Relaxed structures from a DFT study of chain-C6 adsorbed on Ni-terminated δ-Ni2Si(100) (axes b < a < c)

They can include metastable forms and reference structures, such as a clean host or a free molecule. Learned potentials proposed many of the starting structures, and made any amorphous part.

A slab (C6Ni48Si24), relaxed in rev-vdW-DF2 with the first 32 atoms held:
78
Lattice="10.2355 0 0 -0.551 10.2207 0 0 0 22.5" pbc="T T F"
Ni 0.311 1.679 6
Ni 7.85 4.234 6
Ni 5.154 6.789 6
Ni 2.457 9.344 6
Ni 4.737 0.949 6.646
Ni 2.041 3.504 6.646
Ni 9.58 6.059 6.646
Ni 6.883 8.614 6.646
Si 9.008 0.055 6.872
Si 6.311 2.61 6.872
Si 3.615 5.165 6.872
Si 0.918 7.72 6.872
Si 2.542 1.332 7.232
Si -0.155 3.887 7.232
Si 7.384 6.443 7.232
Si 4.687 8.998 7.232
Ni 8.507 2.226 7.459
Ni 5.81 4.782 7.459
Ni 3.114 7.337 7.459
Ni 0.417 9.892 7.459
Ni 6.777 0.401 8.104
Ni 4.081 2.956 8.104
Ni 1.384 5.511 8.104
Ni 8.923 8.067 8.104
Ni 0.762 2.154 8.508
Ni 8.3 4.709 8.508
Ni 5.604 7.264 8.508
Ni 2.907 9.819 8.508
Ni 9.268 0.329 9.154
Ni 6.571 2.884 9.154
Ni 3.874 5.439 9.154
Ni 1.178 7.994 9.154
Si 4.986 1.224 9.328
Si 9.84 6.318 9.277
Si 7.137 8.891 9.333
Si 2.298 3.772 9.353
Si 8.748 2.49 9.724
Si 6.043 5.029 9.792
Si 3.359 7.582 9.774
Si 0.649 10.142 9.771
Ni 0.083 4.13 9.933
Ni 7.624 6.693 9.888
Ni 4.942 9.266 9.921
Ni 2.767 1.58 9.951
Ni 4.47 3.421 10.528
Ni 7.24 0.923 10.602
Ni 1.835 5.931 10.555
Ni 9.337 8.481 10.565
Ni 5.237 6.888 11.03
Ni 2.529 9.382 11.043
Ni 0.241 1.713 11.071
Ni 7.879 4.167 11.109
Ni 9.546 6.016 11.476
Ni 4.737 0.935 11.563
Ni 1.978 3.478 11.598
Ni 6.912 8.632 11.592
Si 8.984 0.039 12.017
Si 0.936 7.663 11.96
Si 6.23 2.603 12.127
Ni 5.74 4.804 12.209
Si 7.356 6.424 12.185
Ni 3.15 7.299 12.223
Ni 0.415 9.86 12.178
Si 2.526 1.32 12.279
Si -0.197 3.838 12.26
Si 3.492 5.062 12.27
Si 4.708 9.015 12.254
Ni 8.453 2.234 12.639
Ni 4.053 2.909 12.889
Ni 6.714 0.458 13.02
Ni 1.246 5.509 12.978
Ni 9 7.921 12.97
C 8.129 1.243 14.16
C 0.23 6.39 14.179
C 9.642 7.178 14.773
C 8.285 0.245 14.952
C 8.879 8.215 15.111
C 8.255 9.304 15.286

A slab (C6Ni48Si24), relaxed in rev-vdW-DF2 with the first 32 atoms held:
78
Lattice="10.2355 0 0 -0.551 10.2207 0 0 0 22.5" pbc="T T F"
Ni 0.311 1.679 6
Ni 7.85 4.234 6
Ni 5.154 6.789 6
Ni 2.457 9.344 6
Ni 4.737 0.949 6.646
Ni 2.041 3.504 6.646
Ni 9.58 6.059 6.646
Ni 6.883 8.614 6.646
Si 9.008 0.055 6.872
Si 6.311 2.61 6.872
Si 3.615 5.165 6.872
Si 0.918 7.72 6.872
Si 2.542 1.332 7.232
Si -0.155 3.887 7.232
Si 7.384 6.443 7.232
Si 4.687 8.998 7.232
Ni 8.507 2.226 7.459
Ni 5.81 4.782 7.459
Ni 3.114 7.337 7.459
Ni 0.417 9.892 7.459
Ni 6.777 0.401 8.104
Ni 4.081 2.956 8.104
Ni 1.384 5.511 8.104
Ni 8.923 8.067 8.104
Ni 0.762 2.154 8.508
Ni 8.3 4.709 8.508
Ni 5.604 7.264 8.508
Ni 2.907 9.819 8.508
Ni 9.268 0.329 9.154
Ni 6.571 2.884 9.154
Ni 3.874 5.439 9.154
Ni 1.178 7.994 9.154
Si 4.999 1.228 9.34
Si 2.301 3.779 9.34
Si 9.834 6.332 9.329
Si 7.149 8.888 9.343
Si 3.357 7.597 9.715
Si 8.737 2.473 9.778
Si 6.043 5.023 9.777
Si 0.652 10.131 9.788
Ni 2.775 1.582 9.924
Ni 0.094 4.146 9.937
Ni 7.608 6.685 9.943
Ni 4.933 9.258 9.882
Ni 4.537 3.364 10.549
Ni 9.312 8.522 10.525
Ni 7.194 0.856 10.586
Ni 1.868 6.029 10.617
Ni 0.354 1.728 11.031
Ni 7.898 4.272 11.072
Ni 5.073 6.801 11.06
Ni 2.483 9.262 11.096
Ni 4.664 0.891 11.559
Ni 2.017 3.508 11.578
Ni 9.592 6.023 11.56
Ni 6.852 8.571 11.58
Si 3.551 5.098 12.124
Si 0.864 7.656 12.127
Si 4.671 8.888 12.122
Si 2.457 1.329 12.235
Ni 8.504 2.186 12.222
Si 6.279 2.572 12.227
Ni 5.785 4.766 12.207
Ni 0.362 9.866 12.208
Si 8.353 10.175 12.239
Si -0.155 3.881 12.281
Si 7.384 6.41 12.271
Ni 3.122 7.303 12.654
Ni 4.024 2.893 12.935
Ni 8.912 8.007 12.882
Ni 6.645 0.309 12.99
Ni 1.373 5.497 13.065
C 5.272 1.633 13.662
C 2.12 6.587 14.334
C 5.286 0.532 14.424
C 2.812 7.589 14.763
C 3.458 8.694 15.102
C 4.08 9.792 15.072

A slab (C6Ni48Si24), relaxed in rev-vdW-DF2 with the first 32 atoms held:
78
Lattice="10.2355 0 0 -0.551 10.2207 0 0 0 22.5" pbc="T T F"
Ni 0.311 1.679 6
Ni 7.85 4.234 6
Ni 5.154 6.789 6
Ni 2.457 9.344 6
Ni 4.737 0.949 6.646
Ni 2.041 3.504 6.646
Ni 9.58 6.059 6.646
Ni 6.883 8.614 6.646
Si 9.008 0.055 6.872
Si 6.311 2.61 6.872
Si 3.615 5.165 6.872
Si 0.918 7.72 6.872
Si 2.542 1.332 7.232
Si -0.155 3.887 7.232
Si 7.384 6.443 7.232
Si 4.687 8.998 7.232
Ni 8.507 2.226 7.459
Ni 5.81 4.782 7.459
Ni 3.114 7.337 7.459
Ni 0.417 9.892 7.459
Ni 6.777 0.401 8.104
Ni 4.081 2.956 8.104
Ni 1.384 5.511 8.104
Ni 8.923 8.067 8.104
Ni 0.762 2.154 8.508
Ni 8.3 4.709 8.508
Ni 5.604 7.264 8.508
Ni 2.907 9.819 8.508
Ni 9.268 0.329 9.154
Ni 6.571 2.884 9.154
Ni 3.874 5.439 9.154
Ni 1.178 7.994 9.154
Si 4.992 1.221 9.329
Si 2.307 3.778 9.344
Si 9.841 6.338 9.339
Si 7.143 8.89 9.34
Si 8.75 2.487 9.714
Si 6.045 5.021 9.788
Si 3.343 7.583 9.778
Si 0.649 10.133 9.778
Ni 2.765 1.575 9.943
Ni 0.09 4.147 9.883
Ni 7.616 6.693 9.923
Ni 4.935 9.256 9.936
Ni 4.469 3.412 10.525
Ni 9.378 8.475 10.548
Ni 7.261 0.919 10.618
Ni 1.8 5.966 10.586
Ni 5.194 6.839 11.031
Ni 0.228 1.691 11.06
Ni 7.874 4.152 11.095
Ni 2.503 9.382 11.072
Ni 4.747 0.913 11.56
Ni 2.007 3.46 11.581
Ni 9.505 6.001 11.558
Ni 6.857 8.62 11.578
Si 6.254 2.546 12.128
Si -0.174 3.777 12.123
Si 8.391 10.21 12.127
Ni 5.753 4.756 12.208
Si 3.508 5.065 12.24
Si 7.297 6.439 12.234
Ni 3.108 7.296 12.223
Si 0.883 7.682 12.226
Ni 0.39 9.876 12.207
Si 2.538 1.3 12.271
Si 4.684 8.991 12.28
Ni 8.511 2.194 12.655
Ni 4.066 2.896 12.882
Ni 8.864 8.005 12.934
Ni 1.247 5.42 12.99
Ni 6.762 0.388 13.064
C -0.125 6.744 13.662
C 7.507 1.478 14.334
C -0.112 5.644 14.423
C 8.198 2.481 14.764
C 8.841 3.589 15.103
C 9.464 4.685 15.071

A slab (C6Ni48Si24), relaxed in rev-vdW-DF2 with the first 32 atoms held:
78
Lattice="10.2355 0 0 -0.551 10.2207 0 0 0 22.5" pbc="T T F"
Ni 0.311 1.679 6
Ni 7.85 4.234 6
Ni 5.154 6.789 6
Ni 2.457 9.344 6
Ni 4.737 0.949 6.646
Ni 2.041 3.504 6.646
Ni 9.58 6.059 6.646
Ni 6.883 8.614 6.646
Si 9.008 0.055 6.872
Si 6.311 2.61 6.872
Si 3.615 5.165 6.872
Si 0.918 7.72 6.872
Si 2.542 1.332 7.232
Si -0.155 3.887 7.232
Si 7.384 6.443 7.232
Si 4.687 8.998 7.232
Ni 8.507 2.226 7.459
Ni 5.81 4.782 7.459
Ni 3.114 7.337 7.459
Ni 0.417 9.892 7.459
Ni 6.777 0.401 8.104
Ni 4.081 2.956 8.104
Ni 1.384 5.511 8.104
Ni 8.923 8.067 8.104
Ni 0.762 2.154 8.508
Ni 8.3 4.709 8.508
Ni 5.604 7.264 8.508
Ni 2.907 9.819 8.508
Ni 9.268 0.329 9.154
Ni 6.571 2.884 9.154
Ni 3.874 5.439 9.154
Ni 1.178 7.994 9.154
Si 4.99 1.22 9.324
Si 2.301 3.777 9.338
Si 9.849 6.333 9.345
Si 7.144 8.896 9.352
Si 8.753 2.486 9.712
Si 6.051 5.023 9.775
Si 3.346 7.595 9.77
Si 0.637 10.133 9.792
Ni 2.762 1.569 9.939
Ni 0.091 4.137 9.915
Ni 7.631 6.702 9.905
Ni 4.938 9.258 9.939
Ni 4.469 3.407 10.513
Ni 1.805 5.984 10.544
Ni 7.267 0.909 10.616
Ni 9.367 8.476 10.601
Ni 5.199 6.845 11.016
Ni 0.199 1.691 11.093
Ni 7.887 4.153 11.085
Ni 2.492 9.389 11.077
Ni 4.746 0.911 11.554
Ni 2.02 3.444 11.564
Ni 9.526 5.985 11.567
Ni 6.859 8.63 11.602
Si 6.265 2.545 12.082
Si -0.135 3.79 12.204
Ni 5.755 4.744 12.18
Si 3.533 5.067 12.196
Si 7.272 6.42 12.17
Ni 3.125 7.3 12.206
Si 0.901 7.683 12.223
Ni 0.38 9.868 12.243
Si 8.388 10.204 12.173
Si 2.534 1.293 12.271
Si 4.69 8.999 12.282
Ni 8.522 2.213 12.69
Ni 4.075 2.891 12.869
Ni 1.337 5.431 12.916
Ni 8.799 7.918 13.028
Ni 6.77 0.41 13.073
C -0.008 6.637 13.583
C 7.263 1.755 14.248
C 9.088 6.404 14.284
C 7.735 2.887 14.65
C 8.526 5.312 14.838
C 8.079 4.143 14.93

A slab (C6Ni48Si24), relaxed in rev-vdW-DF2 with the first 32 atoms held:
78
Lattice="10.2355 0 0 -0.551 10.2207 0 0 0 22.5" pbc="T T F"
Ni 0.311 1.679 6
Ni 7.85 4.234 6
Ni 5.154 6.789 6
Ni 2.457 9.344 6
Ni 4.737 0.949 6.646
Ni 2.041 3.504 6.646
Ni 9.58 6.059 6.646
Ni 6.883 8.614 6.646
Si 9.008 0.055 6.872
Si 6.311 2.61 6.872
Si 3.615 5.165 6.872
Si 0.918 7.72 6.872
Si 2.542 1.332 7.232
Si -0.155 3.887 7.232
Si 7.384 6.443 7.232
Si 4.687 8.998 7.232
Ni 8.507 2.226 7.459
Ni 5.81 4.782 7.459
Ni 3.114 7.337 7.459
Ni 0.417 9.892 7.459
Ni 6.777 0.401 8.104
Ni 4.081 2.956 8.104
Ni 1.384 5.511 8.104
Ni 8.923 8.067 8.104
Ni 0.762 2.154 8.508
Ni 8.3 4.709 8.508
Ni 5.604 7.264 8.508
Ni 2.907 9.819 8.508
Ni 9.268 0.329 9.154
Ni 6.571 2.884 9.154
Ni 3.874 5.439 9.154
Ni 1.178 7.994 9.154
Si 4.994 1.208 9.245
Si 2.286 3.784 9.329
Si 9.838 6.33 9.342
Si 7.148 8.882 9.361
Si 8.736 2.462 9.769
Si 6.045 5.024 9.774
Si 3.336 7.572 9.789
Si 0.636 10.132 9.796
Ni 2.779 1.581 9.863
Ni 7.616 6.694 9.931
Ni 4.92 9.232 9.9
Ni 0.08 4.139 9.963
Ni 7.195 0.799 10.546
Ni 9.334 8.504 10.545
Ni 4.461 3.421 10.565
Ni 1.805 5.957 10.578
Ni 0.354 1.746 11.043
Ni 5.208 6.84 11.03
Ni 7.918 4.281 11.075
Ni 2.475 9.372 11.077
Ni 4.714 0.918 11.429
Ni 2.026 3.492 11.56
Ni 9.605 6.048 11.574
Ni 6.836 8.625 11.614
Si 6.294 2.59 11.933
Si 2.498 1.312 12.147
Ni 8.471 2.147 12.184
Ni 5.798 4.785 12.204
Si 3.567 5.079 12.173
Ni 3.119 7.301 12.238
Si 0.885 7.682 12.247
Si 4.658 8.983 12.222
Ni 0.355 9.882 12.233
Si 9.976 3.851 12.323
Si 7.402 6.439 12.256
Si 8.344 10.178 12.315
Ni 4.148 2.788 12.934
Ni 8.91 8.023 12.908
Ni 6.598 0.465 13.002
Ni 1.412 5.525 13.002
C 0.42 4.164 13.992
C 5.562 1.415 14.158
C 4.666 2.11 14.779
C 1.416 3.978 14.78
C 3.602 2.844 15.086
C 2.501 3.447 15.309
